Relaxed structures from a DFT study of Al substituting for Cu at the metastable form of the Σ5 (310)[001] symmetric tilt grain boundary in θ-CuAl2

They can include metastable forms and reference structures, such as a clean host or a free molecule. Learned potentials proposed many of the starting structures, and made any amorphous part.

A periodic cell (Al113Cu55), relaxed in r2SCAN with the first 24 atoms held:
168
Lattice="9.5995 0 0 -2.3999 9.4891 0 0 0 26.8257" pbc="T T T"
Al 3.6 2.923 0.104
Al 8.4 2.923 0.104
Al -1.199 8.609 0.603
Al 3.6 8.609 0.603
Al 1.2 2.203 1.254
Al 6 2.203 1.254
Cu 0.021 4.552 1.333
Cu 2.38 4.552 1.333
Cu 4.82 4.552 1.333
Cu 7.179 4.552 1.333
Al 3.6 0.436 1.421
Al 8.4 0.436 1.421
Al 1.2 6.786 1.358
Al 6 6.786 1.358
Al 1.2 6.831 25.486
Al 6 6.831 25.486
Al 1.2 3.562 25.773
Al 6 3.562 25.773
Cu 0.025 1.041 26.032
Cu 2.376 1.041 26.032
Cu 4.824 1.041 26.032
Cu 7.175 1.041 26.032
Al -1.199 5.928 26.422
Al 3.6 5.928 26.422
Al 3.592 2.858 2.867
Al 8.394 2.858 2.867
Al -1.201 6.091 2.887
Al 3.598 6.091 2.888
Cu 0 8.308 2.971
Cu 2.399 8.304 2.973
Cu 4.8 8.307 2.967
Cu 7.2 8.306 2.973
Al 1.197 0.963 3.514
Al 5.995 0.961 3.513
Al 1.196 4.258 3.548
Al 5.996 4.261 3.547
Al 1.193 6.708 4.632
Al 5.996 6.709 4.631
Al 3.595 0.315 4.704
Al 8.397 0.315 4.701
Cu -0.01 2.581 5.044
Cu 2.393 2.581 5.047
Cu 4.788 2.585 5.041
Cu 7.193 2.581 5.041
Al -1.208 4.827 5.29
Al 3.592 4.827 5.291
Al -1.203 8.004 5.276
Al 3.599 7.999 5.27
Al 1.185 0.913 6.529
Al 5.985 0.911 6.506
Al 1.186 4.152 6.655
Al 5.988 4.15 6.652
Cu -0.013 6.375 6.896
Cu 2.387 6.382 6.899
Cu 4.789 6.377 6.896
Cu 7.187 6.377 6.901
Al 1.179 8.608 7.11
Al 5.995 8.605 7.105
Al 3.583 2.344 7.258
Al 8.392 2.343 7.253
Al 3.579 4.741 8.488
Al 8.372 4.738 8.49
Al -1.218 7.953 8.472
Al 3.588 7.954 8.465
Cu 2.382 0.687 8.743
Cu 4.775 0.68 8.715
Cu 7.203 0.68 8.693
Cu -0.022 0.674 8.751
Al 1.176 2.923 9.045
Al 5.976 2.929 9.039
Al 1.176 6.061 9.151
Al 5.98 6.077 9.158
Al 1.15 8.508 10.25
Al 5.99 8.5 10.336
Al 8.378 2.174 10.437
Al 3.574 2.152 10.45
Cu -0.039 4.423 10.744
Cu 4.768 4.408 10.746
Al 6.063 0.381 10.786
Cu 2.375 4.429 10.751
Cu 7.177 4.431 10.757
Al -1.23 6.75 10.842
Al 3.597 6.72 10.824
Al 1.174 0.333 10.917
Al 1.172 2.633 12.102
Al 5.961 2.611 12.101
Al 5.946 5.822 12.419
Al 1.144 5.768 12.456
Cu -0.012 8.431 12.601
Cu 4.739 8.468 12.605
Cu 7.115 8.473 12.626
Al 2.299 8.773 12.652
Al 3.572 3.64 12.982
Al 8.355 3.588 12.999
Al -1.261 6.595 13.532
Al 3.521 6.604 13.527
Al 8.339 0.906 14.035
Al 3.475 1.086 14.171
Al 1.118 7.278 14.711
Al 5.936 7.32 14.661
Al 1.117 2.732 14.798
Al 5.948 2.73 14.791
Cu -0.048 4.952 14.766
Cu 2.317 4.964 14.759
Cu 4.763 4.975 14.757
Cu 7.119 4.957 14.757
Al -1.259 9.076 14.846
Al 3.577 9.06 14.982
Al 3.537 3.434 16.325
Al 8.339 3.429 16.338
Al 3.559 6.624 16.309
Al -1.254 6.66 16.298
Cu -0.059 1.204 16.417
Cu 2.333 1.207 16.435
Cu 7.149 1.223 16.428
Cu 4.747 1.23 16.453
Al 5.948 8.539 16.939
Al 1.144 5.248 16.984
Al 5.953 5.254 16.979
Al 1.153 8.557 16.96
Al 1.154 2.8 18.077
Al 5.961 2.812 18.087
Al -1.256 9.187 18.151
Al 3.557 9.188 18.155
Cu -0.042 6.927 18.482
Cu 2.363 6.92 18.478
Cu 4.761 6.924 18.486
Cu 7.163 6.921 18.478
Al 3.556 1.495 18.73
Al 8.358 1.492 18.719
Al 3.57 4.674 18.733
Al 8.368 4.677 18.735
Al 1.177 8.58 19.973
Al 5.978 8.58 19.973
Al 1.166 5.34 20.084
Al 5.969 5.339 20.085
Cu -0.024 3.106 20.332
Cu 2.375 3.116 20.334
Cu 4.776 3.109 20.338
Cu 7.176 3.114 20.338
Al 1.185 0.876 20.562
Al 5.987 0.877 20.564
Al -1.223 7.154 20.7
Al 3.577 7.155 20.699
Al 3.582 1.519 21.898
Al 8.384 1.518 21.898
Al 3.592 4.745 21.918
Al 8.392 4.745 21.916
Cu -0.016 8.799 22.189
Cu 2.396 8.804 22.189
Cu 4.784 8.798 22.189
Cu 7.196 8.804 22.191
Al 1.193 6.554 22.473
Al 5.995 6.553 22.474
Al 1.189 3.392 22.583
Al 5.988 3.393 22.586
Al 1.198 0.959 23.765
Al 5.996 0.958 23.765
Al -1.2 7.307 23.879
Al 3.598 7.304 23.876
Al 3.602 2.717 24.248
Al 8.402 2.717 24.248
Cu -0.008 5.036 24.177
Cu 2.406 5.035 24.174
Cu 4.792 5.037 24.178
Cu 7.206 5.035 24.174
Al 1.194 9.153 24.347
Al 5.994 9.154 24.347

A periodic cell (Al113Cu55), relaxed in r2SCAN with the first 24 atoms held:
168
Lattice="9.5995 0 0 -2.3999 9.4891 0 0 0 26.8257" pbc="T T T"
Al 3.6 2.923 0.104
Al 8.4 2.923 0.104
Al -1.199 8.609 0.603
Al 3.6 8.609 0.603
Al 1.2 2.203 1.254
Al 6 2.203 1.254
Cu 0.021 4.552 1.333
Cu 2.38 4.552 1.333
Cu 4.82 4.552 1.333
Cu 7.179 4.552 1.333
Al 3.6 0.436 1.421
Al 8.4 0.436 1.421
Al 1.2 6.786 1.358
Al 6 6.786 1.358
Al 1.2 6.831 25.486
Al 6 6.831 25.486
Al 1.2 3.562 25.773
Al 6 3.562 25.773
Cu 0.025 1.041 26.032
Cu 2.376 1.041 26.032
Cu 4.824 1.041 26.032
Cu 7.175 1.041 26.032
Al -1.199 5.928 26.422
Al 3.6 5.928 26.422
Al 3.591 2.858 2.873
Al 8.389 2.858 2.872
Al -1.201 6.095 2.884
Al 3.599 6.094 2.886
Cu -0.003 8.316 2.969
Cu 2.398 8.31 2.968
Cu 4.798 8.314 2.966
Cu 7.197 8.309 2.974
Al 1.19 0.971 3.521
Al 5.99 0.97 3.518
Al 1.192 4.259 3.549
Al 5.992 4.257 3.549
Al 1.185 6.717 4.618
Al 5.991 6.715 4.622
Al 3.591 0.319 4.708
Al 8.392 0.322 4.706
Cu -0.018 2.59 5.053
Cu 2.387 2.585 5.057
Cu 4.783 2.585 5.054
Cu 7.187 2.586 5.057
Al -1.216 4.833 5.287
Al 3.588 4.83 5.289
Al -1.21 8.018 5.272
Al 3.594 8.02 5.262
Al 1.174 0.923 6.542
Al 5.979 0.92 6.539
Al 1.18 4.165 6.658
Al 5.984 4.161 6.662
Cu -0.024 6.39 6.882
Cu 2.38 6.4 6.869
Cu 4.789 6.402 6.876
Cu 7.181 6.393 6.89
Al 1.169 8.624 7.12
Al 5.982 8.63 7.119
Al 3.579 2.341 7.276
Al 8.375 2.354 7.276
Al 3.595 4.776 8.428
Al 3.577 7.987 8.422
Al 8.388 4.755 8.5
Al -1.229 7.957 8.479
Cu -0.043 0.679 8.757
Cu 2.377 0.685 8.762
Cu 4.766 0.681 8.756
Cu 7.175 0.701 8.762
Al 1.158 2.9 9.028
Al 5.958 2.938 9.054
Al 5.981 6.101 9.145
Al 1.16 6.153 9.106
Al 5.964 8.535 10.345
Al 1.167 8.527 10.36
Al 8.37 2.186 10.466
Al 3.598 2.043 10.562
Cu 4.753 4.446 10.737
Cu 7.184 4.451 10.747
Cu 0.008 4.454 10.778
Al 3.658 6.892 10.817
Al 1.155 0.307 10.897
Al 5.971 0.354 10.928
Al 2.407 4.456 10.865
Al -1.283 6.779 10.855
Al 5.976 2.667 12.087
Al 1.092 2.529 12.188
Al 1.06 6.131 12.333
Al 5.973 5.875 12.395
Cu -0.031 8.494 12.644
Cu 2.331 8.486 12.647
Cu 4.773 8.46 12.632
Cu 7.118 8.496 12.636
Al 8.347 3.629 12.997
Al 3.566 3.405 13.152
Al 3.529 6.527 13.459
Al -1.273 6.639 13.58
Al 8.353 0.931 14.011
Al 3.553 0.819 14.12
Al 1.165 7.295 14.709
Al 5.911 7.302 14.671
Al 1.141 2.732 14.847
Al 5.961 2.714 14.783
Cu 2.327 4.943 14.753
Cu -0.035 4.968 14.752
Cu 4.768 4.95 14.75
Cu 7.126 4.96 14.76
Al 3.568 9.048 14.854
Al -1.271 9.083 14.869
Al 3.562 3.404 16.321
Al 8.346 3.419 16.323
Al -1.242 6.646 16.31
Al 3.562 6.635 16.286
Cu -0.048 1.196 16.419
Cu 2.355 1.183 16.434
Cu 4.766 1.188 16.422
Cu 7.159 1.188 16.394
Al 5.963 8.526 16.944
Al 1.155 5.236 16.976
Al 5.954 5.239 16.976
Al 1.165 8.535 16.965
Al 1.169 2.787 18.069
Al 5.971 2.786 18.064
Al 3.569 9.172 18.143
Al -1.241 9.171 18.152
Cu -0.03 6.909 18.488
Cu 2.374 6.901 18.478
Cu 4.767 6.911 18.48
Cu 7.171 6.903 18.481
Al 3.571 1.476 18.717
Al 8.367 1.478 18.708
Al 3.579 4.66 18.721
Al 8.376 4.659 18.726
Al 1.186 8.565 19.975
Al 5.986 8.569 19.969
Al 1.177 5.323 20.083
Al 5.976 5.324 20.081
Cu -0.015 3.092 20.325
Cu 2.385 3.1 20.327
Cu 4.785 3.093 20.325
Cu 7.183 3.098 20.327
Al 1.193 0.863 20.561
Al 5.992 0.862 20.556
Al -1.217 7.144 20.701
Al 3.585 7.144 20.697
Al 3.591 1.509 21.894
Al 8.389 1.509 21.894
Al 3.597 4.732 21.912
Al 8.396 4.731 21.911
Cu -0.011 8.79 22.19
Cu 2.402 8.793 22.191
Cu 4.789 8.79 22.187
Cu 7.201 8.794 22.19
Al 1.198 6.544 22.47
Al 5.998 6.543 22.469
Al 1.193 3.386 22.578
Al 5.993 3.385 22.578
Al 1.199 0.953 23.764
Al 5.999 0.953 23.764
Al -1.2 7.3 23.879
Al 3.601 7.299 23.877
Al 3.601 2.713 24.246
Al 8.402 2.713 24.245
Cu -0.007 5.032 24.175
Cu 2.408 5.029 24.172
Cu 4.794 5.032 24.175
Cu 7.208 5.03 24.172
Al 1.197 9.153 24.347
Al 5.996 9.153 24.346

A periodic cell (Al113Cu55), relaxed in r2SCAN with the first 24 atoms held:
168
Lattice="9.5995 0 0 -2.3999 9.4891 0 0 0 26.8257" pbc="T T T"
Al 3.6 2.923 0.104
Al 8.4 2.923 0.104
Al -1.199 8.609 0.603
Al 3.6 8.609 0.603
Al 1.2 2.203 1.254
Al 6 2.203 1.254
Cu 0.021 4.552 1.333
Cu 2.38 4.552 1.333
Cu 4.82 4.552 1.333
Cu 7.179 4.552 1.333
Al 3.6 0.436 1.421
Al 8.4 0.436 1.421
Al 1.2 6.786 1.358
Al 6 6.786 1.358
Al 1.2 6.831 25.486
Al 6 6.831 25.486
Al 1.2 3.562 25.773
Al 6 3.562 25.773
Cu 0.025 1.041 26.032
Cu 2.376 1.041 26.032
Cu 4.824 1.041 26.032
Cu 7.175 1.041 26.032
Al -1.199 5.928 26.422
Al 3.6 5.928 26.422
Al 3.574 2.86 2.87
Al 8.371 2.861 2.871
Al -1.207 6.096 2.885
Al 3.592 6.098 2.883
Cu -0.018 8.32 2.967
Cu 2.381 8.308 2.975
Cu 4.781 8.32 2.969
Cu 7.181 8.306 2.975
Al 1.159 0.972 3.519
Al 5.959 0.974 3.52
Al 1.173 4.267 3.548
Al 5.973 4.268 3.549
Al 1.154 6.72 4.627
Al 5.952 6.72 4.632
Al 3.562 0.327 4.706
Al 8.361 0.326 4.706
Cu 2.349 2.588 5.047
Cu -0.056 2.6 5.051
Cu 4.745 2.603 5.052
Cu 7.148 2.59 5.052
Al 3.539 4.845 5.291
Al 8.334 4.842 5.292
Al -1.247 8.021 5.271
Al 3.553 8.024 5.273
Al 1.117 0.931 6.532
Al 5.919 0.932 6.535
Al 1.134 4.177 6.646
Al 5.934 4.172 6.662
Cu -0.079 6.397 6.889
Cu 2.321 6.411 6.885
Cu 4.721 6.402 6.899
Cu 7.119 6.409 6.895
Al 1.116 8.636 7.122
Al 5.91 8.641 7.122
Al 3.522 2.364 7.264
Al 8.322 2.365 7.269
Al -1.289 7.99 8.449
Al 3.49 4.774 8.481
Al 8.277 4.774 8.492
Al 3.507 7.995 8.459
Cu 2.311 0.706 8.742
Cu -0.104 0.7 8.753
Cu 4.701 0.711 8.753
Cu 7.106 0.718 8.757
Al 1.07 2.95 9.023
Al 5.878 2.975 9.066
Al 1.093 6.109 9.133
Al 5.893 6.133 9.148
Al 1.134 8.547 10.328
Al 5.901 8.573 10.334
Al 3.478 2.208 10.394
Al 8.254 2.223 10.417
Cu 2.249 4.43 10.717
Cu -0.152 4.476 10.746
Cu 4.642 4.516 10.764
Cu 7.062 4.477 10.788
Al -1.237 6.803 10.802
Al 3.419 6.8 10.808
Al 1.127 0.303 10.892
Al 5.895 0.423 10.932
Al 0.925 2.596 12.038
Al 5.755 2.735 12.135
Al 5.889 6.229 12.102
Al 1.141 5.885 12.373
Cu -0.032 8.425 12.606
Cu 2.313 8.484 12.607
Cu 7.132 8.469 12.629
Cu 4.769 8.577 12.621
Al 3.259 3.465 12.877
Al 8.234 3.575 13.012
Al -1.276 6.514 13.48
Al 3.557 6.663 13.507
Al 3.603 0.879 14.019
Al 8.452 0.896 14.042
Al 4.882 4.766 14.539
Al 5.985 7.3 14.638
Cu 0.039 4.928 14.717
Cu 2.439 4.936 14.743
Al 1.146 7.283 14.657
Al 6.206 2.538 14.766
Al 1.223 2.691 14.757
Al -1.201 9.026 14.844
Cu 7.197 4.918 14.863
Al 3.588 9.061 14.853
Al 8.473 3.384 16.35
Al -1.177 6.63 16.292
Al 3.633 6.636 16.288
Cu 0.048 1.169 16.405
Cu 2.436 1.152 16.384
Cu 4.838 1.196 16.394
Al 3.571 3.375 16.402
Cu 7.256 1.13 16.455
Al 1.247 8.508 16.929
Al 6.057 8.492 16.943
Al 1.233 5.221 16.958
Al 6.028 5.241 17.031
Al 1.236 2.766 18.066
Al 6.039 2.767 18.062
Al -1.148 9.162 18.141
Al 3.637 9.155 18.147
Cu 0.04 6.893 18.475
Cu 2.438 6.896 18.472
Cu 4.836 6.903 18.483
Cu 7.249 6.904 18.494
Al 3.637 1.457 18.707
Al 8.445 1.459 18.721
Al -1.158 4.65 18.732
Al 3.636 4.666 18.749
Al 1.236 8.554 19.968
Al 6.04 8.557 19.978
Al 1.236 5.316 20.084
Al 6.037 5.314 20.087
Cu 0.037 3.086 20.324
Cu 2.435 3.085 20.33
Cu 4.836 3.082 20.321
Cu 7.235 3.084 20.331
Al 1.236 0.851 20.554
Al 6.034 0.851 20.555
Al -1.164 7.136 20.702
Al 3.628 7.137 20.698
Al 3.635 1.501 21.893
Al 8.436 1.501 21.897
Al -1.174 4.725 21.912
Al 3.625 4.726 21.91
Cu 0.021 8.788 22.184
Cu 2.432 8.784 22.191
Cu 4.819 8.787 22.188
Cu 7.233 8.784 22.196
Al 1.219 6.536 22.468
Al 6.016 6.539 22.468
Al 1.219 3.382 22.579
Al 6.02 3.382 22.577
Al 1.213 0.95 23.763
Al 6.012 0.949 23.763
Al -1.179 7.293 23.874
Al 3.618 7.295 23.877
Al 3.608 2.71 24.245
Al 8.408 2.712 24.246
Cu 0.005 5.028 24.172
Cu 2.419 5.029 24.174
Cu 4.804 5.028 24.171
Cu 7.218 5.028 24.174
Al 1.213 9.152 24.346
Al 6.012 9.152 24.347

A periodic cell (Al113Cu55), relaxed in r2SCAN with the first 24 atoms held:
168
Lattice="9.5995 0 0 -2.3999 9.4891 0 0 0 26.8257" pbc="T T T"
Al 3.6 2.923 0.104
Al 8.4 2.923 0.104
Al -1.199 8.609 0.603
Al 3.6 8.609 0.603
Al 1.2 2.203 1.254
Al 6 2.203 1.254
Cu 0.021 4.552 1.333
Cu 2.38 4.552 1.333
Cu 4.82 4.552 1.333
Cu 7.179 4.552 1.333
Al 3.6 0.436 1.421
Al 8.4 0.436 1.421
Al 1.2 6.786 1.358
Al 6 6.786 1.358
Al 1.2 6.831 25.486
Al 6 6.831 25.486
Al 1.2 3.562 25.773
Al 6 3.562 25.773
Cu 0.025 1.041 26.032
Cu 2.376 1.041 26.032
Cu 4.824 1.041 26.032
Cu 7.175 1.041 26.032
Al -1.199 5.928 26.422
Al 3.6 5.928 26.422
Al 3.58 2.857 2.869
Al 8.379 2.858 2.87
Al -1.205 6.095 2.883
Al 3.595 6.094 2.884
Cu -0.012 8.315 2.967
Cu 2.388 8.307 2.972
Cu 4.787 8.315 2.967
Cu 7.187 8.306 2.973
Al 1.171 0.967 3.517
Al 5.971 0.968 3.518
Al 1.181 4.259 3.547
Al 5.979 4.259 3.548
Al 1.17 6.714 4.622
Al 5.967 6.713 4.625
Al 3.571 0.32 4.706
Al 8.371 0.319 4.707
Cu -0.041 2.589 5.049
Cu 2.363 2.581 5.047
Cu 4.759 2.589 5.048
Cu 7.162 2.581 5.051
Al 3.557 4.832 5.287
Al 8.354 4.831 5.283
Al -1.23 8.016 5.271
Al 3.57 8.019 5.272
Al 1.141 0.922 6.537
Al 5.94 0.922 6.542
Al 1.153 4.164 6.648
Al 5.952 4.159 6.657
Cu -0.053 6.385 6.879
Cu 2.346 6.4 6.88
Cu 4.746 6.392 6.888
Cu 7.143 6.391 6.883
Al 1.139 8.628 7.119
Al 5.93 8.628 7.119
Al 3.543 2.341 7.263
Al 8.341 2.344 7.268
Al -1.268 7.982 8.428
Al 3.533 4.754 8.459
Al 8.324 4.753 8.472
Al 3.534 7.969 8.47
Cu -0.082 0.689 8.754
Cu 2.334 0.698 8.757
Cu 4.719 0.694 8.762
Cu 7.13 0.701 8.766
Al 1.129 2.931 9.035
Al 5.916 2.937 9.057
Al 1.133 6.082 9.121
Al 5.927 6.09 9.135
Al 1.125 8.513 10.286
Al 5.897 8.524 10.313
Al 3.524 2.144 10.522
Al 8.315 2.176 10.468
Cu -0.092 4.458 10.725
Cu 2.322 4.452 10.707
Cu 4.709 4.455 10.718
Cu 7.126 4.45 10.754
Al -1.29 6.757 10.77
Al 3.505 6.764 10.842
Al 1.119 0.316 10.909
Al 5.902 0.369 10.932
Al 1.124 2.65 12.011
Al 5.888 2.684 12.115
Al 1.142 5.819 12.423
Al 5.872 5.886 12.367
Cu -0.08 8.341 12.508
Cu 7.062 8.396 12.549
Cu 2.275 8.412 12.563
Cu 4.722 8.466 12.589
Al 3.488 3.739 12.927
Al 8.337 3.583 12.994
Al 3.452 1.001 13.383
Al -1.305 6.509 13.445
Al 3.512 6.639 13.571
Al 8.3 0.908 13.951
Al 1.078 2.795 14.648
Al 5.92 7.312 14.646
Al 1.061 7.376 14.642
Cu 4.767 4.971 14.725
Al -1.357 9.026 14.656
Al 5.936 2.707 14.795
Cu 7.117 4.935 14.761
Cu -0.046 4.993 14.759
Cu 2.318 4.982 14.771
Al 3.438 9.163 14.766
Al 2.459 1.146 16.177
Cu 0.045 1.195 16.346
Al 8.371 3.395 16.299
Al -1.238 6.68 16.261
Al 3.582 6.679 16.298
Cu 7.2 1.164 16.367
Al 3.618 3.514 16.359
Cu 4.796 1.226 16.493
Al 6.031 8.535 16.928
Al 1.175 5.241 16.973
Al 5.976 5.245 16.971
Al 1.288 8.464 16.987
Al 1.217 2.797 18.09
Al 6.022 2.801 18.08
Al -1.181 9.169 18.163
Al 3.645 9.192 18.166
Cu 0.008 6.907 18.471
Cu 2.427 6.889 18.498
Cu 4.821 6.924 18.477
Cu 7.218 6.905 18.463
Al 8.424 1.49 18.677
Al 8.417 4.646 18.701
Al 3.627 1.488 18.768
Al 3.631 4.676 18.768
Al 1.228 8.559 19.977
Al 6.026 8.588 19.96
Al 1.209 5.322 20.085
Al 6.032 5.335 20.082
Cu 0.019 3.099 20.328
Cu 7.223 3.102 20.33
Cu 2.423 3.108 20.351
Cu 4.828 3.113 20.354
Al 1.219 0.874 20.559
Al 6.024 0.872 20.566
Al 3.63 7.149 20.703
Al -1.184 7.151 20.69
Al 3.622 1.509 21.898
Al 8.424 1.517 21.898
Al -1.182 4.741 21.91
Al 3.62 4.744 21.927
Cu 0.012 8.795 22.181
Cu 2.426 8.79 22.196
Cu 4.814 8.801 22.183
Cu 7.224 8.796 22.188
Al 1.213 6.545 22.472
Al 6.016 6.551 22.472
Al 1.207 3.392 22.586
Al 6.016 3.392 22.587
Al 1.208 0.954 23.764
Al 6.008 0.954 23.766
Al -1.185 7.304 23.876
Al 3.617 7.3 23.877
Al 3.607 2.714 24.248
Al 8.403 2.716 24.249
Cu 0.001 5.036 24.174
Cu 2.416 5.034 24.181
Cu 4.802 5.035 24.179
Cu 7.216 5.035 24.173
Al 1.206 9.154 24.346
Al 6.008 9.152 24.346

A periodic cell (Al113Cu55), relaxed in r2SCAN with the first 24 atoms held:
168
Lattice="9.5995 0 0 -2.3999 9.4891 0 0 0 26.8257" pbc="T T T"
Al 3.6 2.923 0.104
Al 8.4 2.923 0.104
Al -1.199 8.609 0.603
Al 3.6 8.609 0.603
Al 1.2 2.203 1.254
Al 6 2.203 1.254
Cu 0.021 4.552 1.333
Cu 2.38 4.552 1.333
Cu 4.82 4.552 1.333
Cu 7.179 4.552 1.333
Al 3.6 0.436 1.421
Al 8.4 0.436 1.421
Al 1.2 6.786 1.358
Al 6 6.786 1.358
Al 1.2 6.831 25.486
Al 6 6.831 25.486
Al 1.2 3.562 25.773
Al 6 3.562 25.773
Cu 0.025 1.041 26.032
Cu 2.376 1.041 26.032
Cu 4.824 1.041 26.032
Cu 7.175 1.041 26.032
Al -1.199 5.928 26.422
Al 3.6 5.928 26.422
Al 3.594 2.862 2.864
Al 8.395 2.86 2.866
Al -1.2 6.098 2.88
Al 3.599 6.098 2.88
Cu 0.001 8.314 2.966
Cu 2.402 8.312 2.969
Cu 4.801 8.314 2.966
Cu 7.201 8.312 2.974
Al 1.195 0.971 3.515
Al 6 0.97 3.516
Al 1.198 4.268 3.543
Al 6 4.269 3.544
Al 1.198 6.725 4.624
Al 6 6.721 4.624
Al 3.596 0.328 4.697
Al 8.399 0.328 4.703
Cu -0.009 2.594 5.044
Cu 2.393 2.595 5.039
Cu 4.793 2.595 5.036
Cu 7.198 2.597 5.042
Al -1.205 4.845 5.283
Al 3.598 4.844 5.281
Al -1.199 8.026 5.273
Al 3.604 8.029 5.264
Al 1.184 0.929 6.531
Al 6.006 0.934 6.525
Al 1.188 4.181 6.632
Al 5.996 4.179 6.634
Cu -0.009 6.399 6.883
Cu 2.394 6.416 6.877
Cu 4.8 6.416 6.875
Cu 7.194 6.408 6.897
Al 1.192 8.634 7.106
Al 6.003 8.644 7.122
Al 3.592 2.353 7.23
Al 8.391 2.34 7.26
Al 3.601 4.796 8.435
Al 8.38 4.758 8.476
Al -1.2 7.972 8.477
Al 3.598 7.984 8.457
Cu 2.391 0.687 8.722
Cu 4.797 0.7 8.723
Cu -0.01 0.695 8.784
Cu 7.206 0.701 8.771
Al 1.13 2.958 9.008
Al 6.041 2.959 9.012
Al 1.178 6.076 9.113
Al 5.999 6.14 9.144
Al 3.561 2.421 10.102
Al 1.214 8.485 10.28
Al 6.032 8.533 10.379
Al 8.403 2.176 10.481
Cu -0.022 4.437 10.745
Cu 2.385 4.525 10.689
Cu 4.809 4.496 10.683
Cu 7.206 4.47 10.749
Al 6.026 0.223 10.902
Al 1.254 0.309 10.947
Al -1.185 6.776 10.852
Al 3.626 6.78 10.855
Al 6.004 2.65 12.036
Al 1.269 2.678 12.059
Al 3.814 0.968 12.208
Al 1.165 5.858 12.398
Al 5.937 5.867 12.4
Cu 0.162 8.353 12.644
Cu 4.811 8.413 12.623
Cu 7.196 8.45 12.637
Al 3.623 3.718 12.863
Al 8.398 3.548 12.985
Al -1.24 6.552 13.528
Al 3.447 6.72 13.529
Al 8.348 0.9 13.977
Al 3.518 0.356 14.598
Cu 2.331 4.913 14.711
Cu 4.746 4.95 14.699
Cu 7.111 4.9 14.719
Al 5.943 7.246 14.663
Al 1.134 2.662 14.773
Al 5.925 2.683 14.772
Cu -0.043 4.887 14.757
Al 1.102 7.153 14.779
Al -1.391 8.981 14.939
Al 3.684 9.046 14.907
Al 3.544 3.398 16.307
Al 8.324 3.4 16.325
Al -1.273 6.559 16.305
Al 3.57 6.578 16.298
Cu -0.079 1.19 16.437
Cu 7.147 1.199 16.434
Cu 2.305 1.195 16.504
Cu 4.764 1.2 16.511
Al 5.936 5.208 16.95
Al 5.93 8.506 16.927
Al 1.153 5.193 16.975
Al 1.133 8.53 17.032
Al 1.144 2.777 18.097
Al 5.958 2.792 18.097
Al -1.287 9.15 18.178
Al 3.561 9.149 18.168
Cu -0.056 6.884 18.488
Cu 2.357 6.884 18.469
Cu 4.755 6.886 18.486
Cu 7.147 6.881 18.475
Al 8.345 1.468 18.73
Al 3.563 4.64 18.723
Al 8.357 4.641 18.733
Al 3.55 1.464 18.768
Al 1.168 8.54 19.988
Al 5.97 8.548 19.976
Al 1.161 5.313 20.085
Al 5.959 5.314 20.093
Cu -0.031 3.085 20.339
Cu 2.369 3.097 20.342
Cu 4.77 3.087 20.344
Cu 7.169 3.09 20.343
Al 1.178 0.859 20.576
Al 5.981 0.855 20.57
Al -1.237 7.135 20.704
Al 3.571 7.136 20.699
Al 3.578 1.501 21.908
Al 8.376 1.5 21.905
Al 3.589 4.731 21.919
Al 8.384 4.727 21.918
Cu -0.022 8.779 22.198
Cu 2.392 8.785 22.195
Cu 4.779 8.78 22.195
Cu 7.19 8.788 22.195
Al 1.191 6.537 22.469
Al 5.99 6.538 22.474
Al 1.185 3.381 22.587
Al 5.984 3.382 22.589
Al 1.196 0.949 23.767
Al 5.994 0.948 23.766
Al -1.206 7.297 23.885
Al 3.594 7.296 23.883
Al 8.401 2.711 24.249
Cu -0.01 5.029 24.179
Cu 2.403 5.028 24.172
Cu 4.788 5.031 24.182
Cu 7.203 5.028 24.175
Al 3.599 2.711 24.251
Al 1.193 9.151 24.351
Al 5.992 9.15 24.351
